Relaxed structures from a DFT study of the aqueous oxidation of the Si-H bond of Si(SiH3)3-H (a cluster model of silicon) by peracetic acid with HF; 3 further explicit waters, its parts already together, one-step oxidation

They can include metastable forms and fragments. Learned potentials proposed many of the starting structures.

The reactants' complex (2 C, 1 F, 21 H, 6 O and 4 Si atoms, singlet), relaxed in B3LYP-D4 in a continuum of water:
34
pbc="F F F"
Si -0.712 -1.127 -2.557
Si -0.29 -1.389 -0.265
Si 1.136 -3.22 0.074
Si -2.285 -1.738 0.919
H 0.358 -0.156 0.241
O 0.114 2.522 1.302
O -1.267 2.324 0.983
C -1.495 2.3 -0.345
C -2.959 2.175 -0.633
O -0.616 2.379 -1.18
F 2.828 -0.628 2.038
O 3.446 0.024 -0.188
O 2.161 2.161 -1.094
O 0.561 0.554 2.965
H -1.828 -0.177 -2.8
H -1.079 -2.438 -3.158
H 0.5 -0.619 -3.252
H 1.33 -3.493 1.522
H 0.546 -4.432 -0.554
H 2.468 -2.978 -0.545
H -2.963 -2.963 0.418
H -2.005 -1.92 2.368
H -3.215 -0.591 0.76
H 3.296 -0.706 -0.81
H -3.554 2.07 0.282
H -3.276 3.073 -1.186
H -3.106 1.302 -1.284
H 1.382 0.102 2.667
H 3.074 -0.35 1.074
H 2.914 0.799 -0.535
H 2.327 2.283 -2.041
H 1.184 2.22 -0.997
H 0.273 1.761 1.953
H 0.753 0.874 3.86

The products' complex (2 C, 1 F, 21 H, 6 O and 4 Si atoms, singlet), relaxed in B3LYP-D4 in a continuum of water:
34
pbc="F F F"
Si -1.516 -3.808 0.026
Si -0.854 -1.584 0.383
Si -1.339 -1.003 2.625
Si 1.464 -1.424 0.008
H -1.703 0.339 -0.618
O -1.722 -0.658 -0.711
O -0.14 2.017 1.562
C 1.113 2.397 1.445
C 1.902 2.275 2.712
O 1.61 2.797 0.387
F -1.621 1.903 -0.49
O -0.917 -1.064 -3.303
O 0.277 2.636 -1.841
O 1.062 0.763 -3.378
H -1.237 -4.245 -1.368
H -0.764 -4.692 0.957
H -2.971 -3.978 0.288
H -0.121 -0.577 3.362
H -1.908 -2.181 3.337
H -2.344 0.091 2.671
H 1.959 -0.032 0.153
H 2.169 -2.278 1.003
H 1.823 -1.901 -1.355
H 0.626 1.868 -2.442
H 2.066 1.202 2.909
H 1.331 2.682 3.559
H 2.87 2.78 2.617
H -0.687 2.038 0.706
H -1.634 -0.87 -3.926
H -1.305 -0.926 -2.405
H -0.603 2.32 -1.387
H 0.892 2.729 -1.041
H 1.867 0.322 -3.065
H 0.354 0.061 -3.379
